Relaxed structures from a DFT study of interstitial H in amorphous InGaZnO4

They can include metastable forms and reference structures, such as a clean host or a free molecule. Learned potentials proposed many of the starting structures, and made any amorphous part.

A periodic cell (Ga24HIn24O96Zn24, charge +1), relaxed in r2SCAN:
169
Lattice="12.855 0 0 0 12.855 0 0 0 12.855" pbc="T T T"
O 5.415 7.5 0.198
In 3.024 7.954 0.433
O 11.391 8.839 0.408
O 8.309 7.483 0.509
O 1.001 8.041 0.491
In 7.91 11.53 0.948
O 0.867 3.884 1.037
O 0.492 11.086 0.99
Ga 5.851 0.764 1.124
Zn 8.005 3.363 1.204
Zn 11.335 10.753 1.164
In 5.104 5.705 1.316
Ga 6.661 8.461 1.314
Zn 4.403 11.005 1.343
Zn 0.533 0.356 1.37
Ga 10.154 0.959 1.403
In 11.725 4.158 1.496
O 11.233 6.119 1.479
Zn 2.479 2.941 1.578
Zn 12.423 7.568 1.71
O 4.304 1.688 1.816
O 9.939 2.808 1.77
Zn 9.454 6.664 1.927
O 6.627 4.523 1.985
O 6.067 12.005 2.048
O 11.584 12.82 1.958
O 3.494 6.861 2.123
O 2.781 11.811 2.104
O 6.978 1.903 2.17
O 5.251 9.449 2.232
O 7.873 9.748 2.155
O 8.956 12.777 2.382
O 3.709 4.232 2.6
O 1.486 1.462 2.801
O 6.313 7.05 2.814
In 1.331 10.49 2.853
O 10.57 10.468 3.041
In 5.465 3.047 3.112
O 0.266 8.588 3.236
In 3.334 0.538 3.338
O 8.924 5.231 3.294
Ga 2.989 5.637 3.478
O 9.934 7.807 3.49
Ga 9.11 9.423 3.468
O 11.87 3.771 3.626
Zn 4.65 8.096 3.561
Zn 7.913 0.92 3.675
Ga 7.132 5.616 3.721
O 1.212 6.051 3.724
In 6.243 10.76 3.748
O 2.759 9.261 3.804
Zn 10.937 12.266 3.822
Zn 10.055 2.98 3.859
Zn 11.718 9.391 4.246
Ga 1.673 7.834 4.319
O 12.841 11.229 4.346
In 0.226 1.889 4.465
O 4.383 11.959 4.502
O 11.093 1.254 4.573
O 4.38 1.957 4.626
O 8.467 2.445 4.735
O 6.146 4.353 4.695
Ga 0.062 4.932 4.654
O 3.547 6.851 4.804
In 9.808 6.26 4.926
O 8.044 9.867 4.908
O 7.019 12.522 4.928
O 5.381 9.323 5.085
Zn 3.668 10.309 5.226
O 1.172 3.596 5.282
O 7.748 6.675 5.412
O 11.778 6.012 5.577
In 5.294 0.46 5.86
Zn 4.796 3.598 5.882
O 10.972 8.932 5.93
O 10.027 11.905 5.902
O 0.968 0.634 5.958
Ga 0.615 11.722 6.02
O 1.217 8.034 6.074
Zn 8.151 11.506 6.12
In 6.975 8.529 6.234
O 2.204 10.884 6.356
Zn 10.503 0.949 6.47
In 7.876 2.998 6.62
O 9.423 4.926 6.624
O 3.531 4.699 6.693
Zn 12.294 7.681 6.667
O 5.798 2.259 6.946
Ga 10.707 10.489 6.869
Ga 1.926 3.84 7.005
In 3.973 6.743 6.976
Ga 7.796 5.901 7.247
Ga 2.003 9.277 7.175
O 8.734 1.222 7.392
O 6.013 6.985 7.407
O 12.363 11.083 7.396
O 3.853 9.005 7.454
O 11.795 1.897 7.577
Zn 11.267 5.199 7.551
O 7.124 10.358 7.551
O 0.537 4.8 7.69
O 4.637 12.628 7.704
Zn 0.815 1.189 7.891
O 2.466 2.297 7.862
O 8.405 7.434 8.121
O 7.312 4.345 8.151
O 11.662 7.003 8.306
In 5.095 10.659 8.255
O 9.773 10.095 8.39
In 4.419 1.919 8.559
O 2.707 6.796 8.638
O 1.147 9.133 8.74
Ga 8.602 1.139 9.202
Ga 11.474 2.708 9.179
In 10.118 8.073 9.172
O 1.016 12.549 9.228
Ga 8.151 10.601 9.302
O 11.312 4.535 9.435
In 0.97 5.916 9.37
Zn 6.93 7.663 9.395
In 12.679 10.584 9.52
Zn 2.807 12.155 9.643
O 6.962 1.753 9.845
In 2.935 8.547 9.798
O 9.869 2.207 9.938
O 4.733 3.536 9.897
O 3.721 10.516 9.882
O 6.373 11.149 9.982
O 8.838 12.293 10
O 0.095 2.133 10.124
In 6.782 3.919 10.186
O 5.299 8.326 10.2
O 4.119 0.704 10.259
O 8.319 9.093 10.45
O 6.719 6.037 10.636
O 11.359 9.117 10.564
O 1.836 4.48 10.691
O 11.765 12.059 10.792
Ga 0.289 0.441 10.936
In 6.156 0.121 10.953
Ga 11.232 5.539 11.013
O 12.734 6.635 11.045
O 9.806 6.712 11.05
Ga 3.52 4.012 11.205
O 1.036 9.751 11.204
Ga 5.063 6.779 11.333
Zn 5.096 9.995 11.321
O 3.198 7.218 11.37
Ga 10.075 12.332 11.426
O 2.001 12.444 11.677
Zn 9.772 2.845 11.772
Ga 12.716 8.395 11.845
In 0.629 3.251 11.9
H 7.255 9.66 11.851
Ga 3.337 0.842 11.997
Zn 8.192 6.005 11.985
O 8.139 3.973 12.079
In 9.673 8.782 12.102
O 11.357 4.047 12.16
O 4.645 5.062 12.208
O 2.914 2.58 12.335
O 10 1.009 12.437
Ga 1.771 10.79 12.515
O 0.237 1.294 12.602
O 6.687 9.962 12.599
O 7.242 0.391 12.695
O 9.666 10.98 12.683
O 4.707 12.712 12.679
O 3.455 9.983 12.765

A periodic cell (Ga24HIn24O96Zn24, charge +1), relaxed in HSE06:
169
Lattice="12.855 0 0 0 12.855 0 0 0 12.855" pbc="T T T"
O 5.418 7.506 0.195
In 2.991 7.933 0.388
O 0.981 7.976 0.436
O 11.385 8.829 0.383
O 8.316 7.485 0.495
O 0.841 3.867 1.035
O 0.494 11.079 1.026
In 7.918 11.529 0.957
Ga 5.858 0.753 1.138
Zn 7.991 3.369 1.198
Zn 11.332 10.739 1.16
In 5.102 5.726 1.315
Ga 6.664 8.466 1.31
Zn 0.521 0.365 1.384
Ga 10.143 0.959 1.402
Zn 4.394 10.996 1.353
In 11.71 4.163 1.487
O 11.233 6.112 1.523
Zn 2.461 2.946 1.589
Zn 12.43 7.566 1.691
O 4.312 1.678 1.823
O 9.941 2.809 1.764
Zn 9.457 6.688 1.933
O 6.601 4.527 1.97
O 11.576 12.832 1.96
O 3.478 6.867 2.089
O 7.889 9.74 2.132
O 2.782 11.808 2.133
O 6.077 11.999 2.059
O 6.965 1.914 2.174
O 5.273 9.463 2.24
O 8.947 12.789 2.38
O 3.69 4.24 2.597
O 1.493 1.458 2.829
O 6.294 7.051 2.8
In 1.333 10.498 2.876
O 10.562 10.47 3.039
In 5.448 3.06 3.092
O 0.277 8.589 3.226
In 3.347 0.542 3.335
O 8.894 5.262 3.283
Ga 2.976 5.657 3.451
O 9.925 7.819 3.513
Zn 4.639 8.114 3.547
Ga 9.1 9.43 3.466
O 11.876 3.759 3.608
Zn 7.901 0.931 3.678
Ga 7.112 5.626 3.714
O 1.208 6.053 3.742
O 2.748 9.265 3.809
In 6.232 10.772 3.758
Zn 10.963 12.264 3.82
Zn 10.078 2.938 3.861
Zn 11.712 9.383 4.222
Ga 1.666 7.84 4.329
O 12.845 11.229 4.356
In 0.242 1.882 4.489
O 4.386 11.978 4.51
O 11.119 1.249 4.586
O 4.397 1.954 4.614
Ga 0.041 4.927 4.638
O 6.12 4.365 4.664
O 8.482 2.444 4.754
O 3.537 6.861 4.782
In 9.783 6.249 4.916
O 8.016 9.872 4.891
O 7.013 12.527 4.938
O 5.371 9.333 5.084
Zn 3.662 10.327 5.215
O 1.122 3.598 5.318
O 7.735 6.695 5.405
O 11.749 5.989 5.569
In 5.302 0.476 5.857
Zn 4.802 3.588 5.872
O 10.989 8.96 5.919
O 10.028 11.904 5.926
O 0.967 0.617 5.968
Ga 0.613 11.709 6.033
O 1.211 8.039 6.083
Zn 8.152 11.493 6.11
In 6.953 8.535 6.227
O 2.197 10.866 6.352
Zn 10.509 0.946 6.483
In 7.889 3.002 6.631
O 3.519 4.698 6.649
O 9.384 4.927 6.602
Zn 12.274 7.671 6.647
In 3.981 6.723 6.932
Ga 10.719 10.491 6.88
O 5.794 2.264 6.956
Ga 1.92 3.855 7.013
Ga 7.78 5.908 7.231
Ga 2.004 9.273 7.186
O 8.748 1.253 7.411
O 5.996 6.982 7.372
O 12.376 11.064 7.421
O 3.86 9.019 7.484
O 7.104 10.349 7.549
O 11.81 1.884 7.589
Zn 11.248 5.219 7.558
O 0.564 4.82 7.749
O 4.651 12.644 7.69
Zn 0.833 1.183 7.898
O 2.475 2.313 7.864
O 7.308 4.349 8.146
O 8.377 7.431 8.12
O 11.58 7.026 8.265
In 5.105 10.697 8.259
O 9.742 10.09 8.368
In 4.41 1.912 8.562
O 2.76 6.774 8.609
O 1.216 9.15 8.784
Ga 8.613 1.135 9.214
Ga 11.478 2.695 9.181
In 10.088 8.089 9.159
O 1.029 12.553 9.249
Ga 8.149 10.606 9.303
O 11.244 4.51 9.404
In 1.078 5.894 9.414
Zn 6.93 7.648 9.399
In 12.699 10.577 9.539
In 3.052 8.527 9.723
Zn 2.807 12.136 9.7
O 6.986 1.754 9.871
O 4.747 3.508 9.921
O 3.758 10.515 9.896
O 9.898 2.165 9.955
O 6.386 11.178 9.975
O 8.851 12.288 9.996
O 0.094 2.142 10.142
In 6.789 3.914 10.172
O 5.315 8.321 10.208
O 4.132 0.704 10.269
O 8.321 9.104 10.453
O 11.347 9.112 10.539
O 6.711 6.021 10.637
O 1.866 4.46 10.736
O 11.764 12.067 10.784
Ga 0.288 0.441 10.936
In 6.166 0.131 10.965
Ga 11.235 5.538 10.955
O 12.737 6.631 10.976
O 9.816 6.714 11.038
Ga 3.547 3.982 11.239
O 0.972 9.793 11.24
Ga 5.073 6.773 11.343
O 3.212 7.226 11.331
Zn 5.11 9.997 11.329
Ga 10.08 12.334 11.426
O 2.013 12.44 11.697
Zn 9.786 2.848 11.768
Ga 12.701 8.387 11.812
In 0.623 3.245 11.91
H 7.261 9.668 11.854
Ga 3.349 0.833 12.01
Zn 8.207 6.001 11.968
O 8.143 3.969 12.067
O 11.367 4.069 12.14
In 9.673 8.781 12.089
O 4.636 5.075 12.223
O 9.998 1.005 12.442
O 2.933 2.565 12.359
Ga 1.755 10.791 12.536
O 0.264 1.287 12.6
O 6.69 9.969 12.594
O 7.238 0.373 12.706
O 9.665 10.982 12.681
O 4.718 12.71 12.685
O 3.423 9.965 12.791

A periodic cell (Ga24HIn24O96Zn24, net moment 1 μB), relaxed in r2SCAN:
169
Lattice="12.855 0 0 0 12.855 0 0 0 12.855" pbc="T T T"
O 5.499 7.511 0.16
O 0.706 7.662 0.317
O 11.172 8.709 0.332
In 2.703 7.815 0.415
O 8.275 7.344 0.54
O 2.739 9.871 0.68
O 0.863 3.916 1.015
In 7.97 11.537 1.008
Ga 5.861 0.762 1.132
Zn 7.985 3.386 1.149
Zn 11.271 10.506 1.148
O 0.241 11.198 1.075
Zn 4.316 11.022 1.248
In 5.129 5.783 1.33
Ga 6.704 8.51 1.318
Zn 0.63 0.411 1.447
Ga 10.282 1.081 1.478
In 11.715 4.132 1.467
O 11.167 6.048 1.533
Zn 2.486 2.984 1.596
O 9.879 2.908 1.731
Zn 12.283 7.533 1.733
O 4.372 1.721 1.827
Zn 9.398 6.585 1.914
O 6.655 4.571 1.958
O 7.025 1.918 2.12
O 3.457 6.894 2.096
O 2.716 12.047 2.062
O 6.143 12.047 2.072
O 5.251 9.524 2.154
O 11.802 0.628 2.393
O 7.878 9.799 2.377
O 9.105 12.816 2.413
O 3.737 4.263 2.568
In 1.507 10.472 2.706
O 1.568 1.629 2.842
O 6.297 7.1 2.816
O 10.621 10.531 3.041
In 5.522 3.086 3.091
O 0.363 8.579 3.112
O 8.918 5.177 3.344
In 3.349 0.632 3.39
O 9.958 7.779 3.409
Ga 3.01 5.644 3.467
Zn 4.624 8.183 3.494
Zn 7.918 0.934 3.636
O 11.809 3.785 3.591
Ga 9.212 9.418 3.578
Ga 7.127 5.66 3.731
In 6.285 10.76 3.716
O 1.236 6.036 3.751
Zn 10.763 12.397 3.825
Zn 9.881 3.141 3.867
O 2.81 9.303 3.87
Zn 11.924 9.541 4.18
In 0.018 1.846 4.3
Ga 1.702 7.851 4.307
O 0.178 11.196 4.268
O 4.402 11.992 4.507
O 4.466 1.99 4.629
O 6.001 4.493 4.638
Ga 0.056 4.893 4.609
O 10.844 1.422 4.702
O 8.229 2.535 4.679
O 3.545 6.895 4.76
In 9.873 6.284 4.882
O 7.081 12.502 4.903
O 5.454 9.34 5.049
O 8.201 9.814 5.056
O 1.036 3.51 5.303
Zn 3.731 10.339 5.287
O 7.798 6.673 5.363
O 11.816 5.995 5.562
In 5.375 0.48 5.84
O 11.037 8.943 5.754
O 0.82 0.65 5.871
Zn 4.793 3.614 5.884
O 10.09 11.904 5.856
Ga 0.67 11.713 5.961
O 1.222 8.089 6.063
Zn 8.198 11.5 6.124
In 7.016 8.506 6.236
O 2.273 10.961 6.436
Zn 10.502 0.924 6.541
O 9.451 4.85 6.52
O 3.444 4.698 6.593
Zn 12.293 7.695 6.624
In 7.88 2.92 6.652
Ga 10.758 10.442 6.769
In 3.933 6.736 6.892
O 5.788 2.293 6.969
Ga 1.871 3.793 6.958
Ga 7.894 5.816 7.135
Ga 2.008 9.326 7.186
O 5.979 6.894 7.298
O 12.425 10.986 7.336
O 8.694 1.129 7.418
O 3.874 9.001 7.379
Zn 11.315 5.189 7.512
O 7.117 10.377 7.521
O 11.779 1.82 7.651
O 4.727 12.669 7.693
Zn 0.798 1.152 7.815
O 2.452 2.263 7.829
O 0.561 4.804 7.754
O 8.353 7.396 8.009
O 7.383 4.323 8.151
O 11.483 7.035 8.167
In 5.112 10.689 8.245
O 9.786 10.067 8.265
In 4.392 1.854 8.568
O 2.845 6.779 8.67
O 1.213 9.115 8.78
Zn 6.758 7.328 9.145
Ga 8.569 1.058 9.239
Ga 11.423 2.66 9.209
In 10.011 8.042 9.173
Ga 8.225 10.617 9.185
O 0.988 12.568 9.211
O 11.123 4.465 9.333
In 1.141 5.884 9.409
In 12.643 10.53 9.498
Zn 2.738 12.082 9.667
In 3.077 8.581 9.765
O 3.738 10.532 9.792
O 6.921 1.66 9.851
O 4.74 3.467 9.916
O 6.468 11.152 9.933
O 9.843 2.103 9.991
O 8.924 12.235 10.005
O 5.362 8.238 10.116
O 0.058 2.155 10.167
In 6.799 3.833 10.163
O 4.062 0.656 10.305
O 8.261 9.082 10.302
O 11.257 9.127 10.498
O 6.659 5.946 10.604
O 1.895 4.451 10.745
O 12.635 6.586 10.827
O 11.787 12.045 10.789
Ga 0.287 0.441 10.918
Ga 11.15 5.485 10.883
In 6.056 0.036 10.983
O 9.732 6.668 10.979
Zn 6.292 9.569 11.168
Ga 3.564 3.929 11.258
O 0.871 9.695 11.257
Ga 5.047 6.755 11.37
O 3.21 7.282 11.369
Ga 10.124 12.349 11.463
Ga 12.497 8.292 11.746
O 1.964 12.331 11.676
Zn 9.774 2.818 11.796
In 0.625 3.242 11.912
Zn 8.16 5.962 11.949
O 8.117 3.925 12.02
H 4.886 10.128 12.046
Ga 3.268 0.752 12.055
O 11.347 4.044 12.1
In 9.337 8.874 12.156
O 4.594 5.072 12.251
O 2.927 2.517 12.372
O 10.1 1.009 12.514
O 0.317 1.256 12.61
Ga 1.456 10.778 12.57
O 7.211 0.342 12.669
O 4.649 12.63 12.749
O 7.269 9.776 12.771
O 9.754 11.048 12.756

A periodic cell (Ga24HIn24O96Zn24, net moment 1 μB), relaxed in HSE06:
169
Lattice="12.855 0 0 0 12.855 0 0 0 12.855" pbc="T T T"
O 3.196 9.98 0.055
O 5.513 7.528 0.177
O 0.884 7.917 0.402
In 2.898 7.956 0.394
O 11.233 8.691 0.372
O 8.319 7.376 0.568
O 0.858 3.864 1.019
In 7.956 11.523 1.003
Ga 5.837 0.734 1.093
O 0.345 11.136 1.089
Zn 7.979 3.358 1.185
Zn 11.322 10.508 1.164
Ga 6.727 8.525 1.332
Zn 4.367 10.965 1.285
Zn 0.521 0.421 1.371
In 5.179 5.795 1.358
Ga 10.192 1.026 1.476
In 11.718 4.099 1.485
Zn 2.482 2.939 1.577
O 11.256 6.038 1.638
Zn 12.423 7.499 1.718
O 4.32 1.685 1.799
O 9.879 2.869 1.762
Zn 9.47 6.611 1.937
O 6.643 4.53 1.991
O 6.038 11.996 2.031
O 6.963 1.882 2.134
O 3.5 6.904 2.068
O 2.753 11.845 2.082
O 5.255 9.446 2.218
O 11.705 0.465 2.301
O 7.835 9.828 2.406
O 9.012 12.79 2.428
O 3.717 4.245 2.572
O 1.531 1.512 2.819
O 6.321 7.037 2.877
In 1.374 10.52 2.865
O 10.593 10.504 3.041
In 5.463 3.046 3.064
O 0.318 8.597 3.191
In 3.342 0.55 3.305
O 8.943 5.175 3.357
Ga 2.992 5.665 3.395
O 9.923 7.803 3.462
O 11.854 3.741 3.598
Zn 4.656 8.121 3.557
Ga 9.163 9.433 3.584
Zn 7.844 0.9 3.669
O 1.231 6.057 3.681
In 6.239 10.748 3.732
Ga 7.149 5.581 3.768
O 2.766 9.275 3.839
Zn 10.837 12.351 3.845
Zn 9.947 3.057 3.894
Zn 11.813 9.468 4.209
Ga 1.678 7.837 4.327
In 0.104 1.852 4.362
O 0.041 11.222 4.352
O 4.335 11.958 4.486
O 4.421 1.916 4.608
Ga 0.07 4.912 4.564
O 10.956 1.369 4.695
O 8.323 2.446 4.746
O 6.062 4.351 4.657
O 3.521 6.847 4.769
In 9.911 6.273 4.873
O 6.965 12.486 4.958
O 5.413 9.339 5.107
O 8.152 9.791 5.069
O 1.089 3.555 5.273
Zn 3.675 10.314 5.251
O 7.818 6.577 5.447
O 11.882 6.075 5.474
Zn 4.734 3.541 5.806
O 11.025 8.935 5.841
In 5.197 0.385 5.896
O 0.856 0.65 5.925
O 10.059 11.892 5.887
Ga 0.621 11.727 6.025
O 1.262 8.052 6.101
Zn 8.162 11.495 6.123
In 7.011 8.446 6.22
O 2.214 10.905 6.399
Zn 10.465 0.951 6.527
In 7.717 2.788 6.648
O 9.668 4.917 6.559
Zn 12.302 7.682 6.642
O 3.497 4.633 6.685
Ga 10.749 10.456 6.814
In 3.888 6.685 6.903
O 5.666 2.176 7.005
Ga 1.861 3.818 6.953
Ga 8.12 5.741 7.182
Ga 1.978 9.314 7.228
O 5.877 7.016 7.303
O 8.672 1.102 7.443
O 12.41 10.996 7.391
Zn 11.39 5.197 7.549
O 11.733 1.882 7.644
O 3.828 9.046 7.6
O 7.175 10.347 7.57
O 0.564 4.828 7.735
O 4.472 12.415 7.689
O 2.408 2.289 7.841
Zn 0.721 1.195 7.863
O 7.415 4.277 8.099
O 8.367 7.326 8.09
O 11.587 7.039 8.252
O 9.822 10.047 8.315
In 5.196 10.553 8.29
In 4.321 2.137 8.622
O 2.76 6.747 8.638
O 1.229 9.13 8.839
Zn 2.926 12.332 9.009
Zn 6.679 7.261 9.091
Ga 11.45 2.691 9.235
In 10.053 8.034 9.2
Ga 8.27 10.62 9.204
O 1.065 12.56 9.165
Ga 8.61 1.084 9.261
O 11.268 4.506 9.422
In 1.054 5.896 9.425
In 12.665 10.546 9.543
In 3.083 8.513 9.744
O 6.968 1.713 9.874
O 3.603 10.612 9.891
O 9.858 2.167 9.99
O 4.77 3.62 9.978
O 6.425 11.133 9.972
O 8.902 12.251 10.031
O 0.119 2.141 10.117
O 5.362 8.287 10.13
O 4.099 0.728 10.164
In 6.858 3.861 10.192
O 8.345 9.115 10.345
O 11.272 9.123 10.543
O 6.672 5.967 10.619
O 1.868 4.478 10.749
O 11.779 12.113 10.706
H 3.802 10.807 10.816
Ga 0.35 0.428 10.892
In 6.12 0.088 10.957
Ga 11.196 5.522 10.968
O 12.687 6.62 10.964
O 9.765 6.677 11.017
Zn 6.459 9.494 11.142
Ga 3.539 4.019 11.311
O 0.829 9.805 11.295
Ga 5.076 6.758 11.388
O 3.245 7.248 11.353
Ga 10.144 12.342 11.471
O 1.936 12.437 11.709
Zn 9.786 2.825 11.82
Ga 12.567 8.364 11.806
Ga 3.294 0.792 11.892
In 0.622 3.231 11.9
Zn 8.188 5.985 11.971
O 8.131 3.947 12.053
O 11.357 4.053 12.15
In 9.426 8.875 12.17
O 2.917 2.533 12.314
O 4.612 5.101 12.307
O 10.032 0.998 12.51
O 0.197 1.288 12.57
Ga 1.599 10.828 12.569
O 4.689 12.726 12.609
O 7.233 0.316 12.686
O 7.23 9.796 12.808
O 9.787 11.036 12.769

A periodic cell (Ga24HIn24O96Zn24, charge -1), relaxed in r2SCAN:
169
Lattice="12.855 0 0 0 12.855 0 0 0 12.855" pbc="T T T"
O 5.541 7.466 0.166
O 0.729 7.735 0.335
O 11.138 8.644 0.278
In 2.729 7.888 0.489
O 8.287 7.268 0.594
O 2.698 9.948 0.836
Zn 4.564 10.777 0.846
O 0.876 4.001 0.971
O 0.16 11.089 1.01
In 7.981 11.497 0.976
Ga 5.846 0.751 1.112
Zn 11.225 10.436 1.119
Zn 7.992 3.331 1.16
In 5.141 5.744 1.311
Ga 6.75 8.441 1.327
Zn 0.703 0.437 1.472
Ga 10.31 1.04 1.476
In 11.733 4.109 1.473
Zn 2.477 3.062 1.595
O 11.199 6.028 1.584
O 9.897 2.874 1.738
Zn 12.3 7.526 1.722
O 4.373 1.72 1.847
O 6.06 11.949 1.917
O 6.661 4.517 1.963
Zn 9.428 6.544 1.957
O 7.026 1.856 2.137
O 3.482 6.885 2.107
O 5.262 9.426 2.117
O 2.322 12.265 2.07
O 11.844 0.611 2.37
O 7.845 9.806 2.435
O 9.116 12.774 2.379
O 3.775 4.284 2.575
In 1.461 10.493 2.7
O 6.313 7.038 2.828
O 1.584 1.852 2.905
O 10.611 10.48 3.022
In 5.527 3.046 3.106
O 0.356 8.572 3.127
In 3.28 0.667 3.374
O 8.934 5.136 3.379
O 9.947 7.758 3.448
Ga 3.036 5.655 3.486
Zn 4.657 8.145 3.51
Zn 7.981 0.89 3.636
O 11.825 3.805 3.607
Ga 9.196 9.405 3.601
In 6.179 10.781 3.622
Ga 7.135 5.613 3.747
O 1.258 6.047 3.76
Zn 10.921 12.339 3.823
Zn 9.906 3.125 3.865
O 2.8 9.321 3.86
Zn 11.893 9.488 4.185
In 0.048 1.899 4.333
Ga 1.716 7.865 4.309
O 0.064 11.223 4.275
O 4.352 11.98 4.439
O 4.429 1.984 4.645
Ga 0.064 4.925 4.624
O 10.891 1.412 4.689
O 8.269 2.483 4.683
O 6.042 4.423 4.667
O 3.583 6.891 4.78
O 7.047 12.454 4.844
In 9.851 6.271 4.927
O 5.52 9.348 4.996
O 8.351 9.73 5.181
O 1.054 3.563 5.34
Zn 3.744 10.304 5.301
O 7.769 6.63 5.378
O 11.807 6 5.589
In 5.346 0.45 5.804
O 11.102 8.933 5.815
O 10.067 11.915 5.823
O 0.862 0.663 5.858
Zn 4.775 3.613 5.899
Ga 0.637 11.729 5.952
O 1.258 8.058 6.071
Zn 8.175 11.471 6.082
In 7.032 8.496 6.238
O 2.229 10.955 6.396
Zn 10.495 0.919 6.521
In 7.876 2.927 6.636
O 9.433 4.845 6.558
O 3.482 4.73 6.678
Zn 12.34 7.683 6.669
Ga 10.728 10.46 6.755
O 5.792 2.266 6.941
Ga 1.891 3.82 6.989
In 3.963 6.784 6.954
Ga 7.842 5.826 7.181
O 3.908 9.037 7.191
Ga 2.043 9.321 7.18
O 12.366 11.096 7.332
O 8.699 1.142 7.415
O 6.015 6.934 7.359
Zn 11.289 5.182 7.527
O 7.122 10.37 7.535
O 11.775 1.832 7.636
O 4.742 12.635 7.665
Zn 0.798 1.166 7.799
O 2.462 2.268 7.825
O 0.555 4.803 7.765
O 8.42 7.383 8.007
O 7.35 4.303 8.147
O 11.568 7.003 8.23
In 5.126 10.64 8.24
O 9.8 10.097 8.279
In 4.415 1.85 8.54
O 2.793 6.913 8.7
O 1.136 9.139 8.714
Ga 8.559 1.05 9.233
Ga 11.415 2.654 9.205
In 10.078 8.071 9.164
Ga 8.206 10.588 9.216
O 0.968 12.599 9.21
Zn 6.911 7.498 9.269
O 11.116 4.46 9.352
In 1.097 5.933 9.382
In 12.642 10.59 9.453
O 3.641 10.52 9.638
Zn 2.735 12.126 9.617
O 6.909 1.661 9.84
O 4.74 3.473 9.888
In 2.864 8.66 9.941
O 9.84 2.086 9.989
O 6.447 11.119 9.968
O 8.91 12.227 10.006
O 5.369 8.266 10.139
O 0.046 2.163 10.175
In 6.788 3.852 10.165
O 8.343 9.008 10.239
O 4.033 0.669 10.259
O 11.369 9.154 10.458
O 6.702 5.963 10.606
O 1.893 4.479 10.688
O 11.802 12.047 10.806
Ga 0.286 0.456 10.944
Ga 11.148 5.486 10.902
O 12.648 6.573 10.88
In 6.046 0.043 10.973
O 9.739 6.669 10.999
Ga 3.559 3.965 11.214
O 1.039 9.647 11.223
Ga 5.068 6.792 11.348
Zn 5.986 9.689 11.345
O 3.22 7.317 11.45
Ga 10.122 12.335 11.456
Ga 12.522 8.306 11.74
O 1.961 12.333 11.665
Zn 9.778 2.799 11.798
In 0.637 3.277 11.891
Ga 3.229 0.806 12.014
O 8.115 3.892 12.031
Zn 8.166 5.927 11.971
O 11.338 4.038 12.112
H 4.658 10.25 12.108
O 4.615 5.081 12.205
In 9.276 8.816 12.154
O 2.916 2.572 12.348
O 10.126 0.995 12.509
O 0.354 1.292 12.626
Ga 1.457 10.786 12.588
O 7.23 0.314 12.655
O 9.752 11.019 12.722
O 4.643 12.769 12.7
O 7.333 9.691 12.764
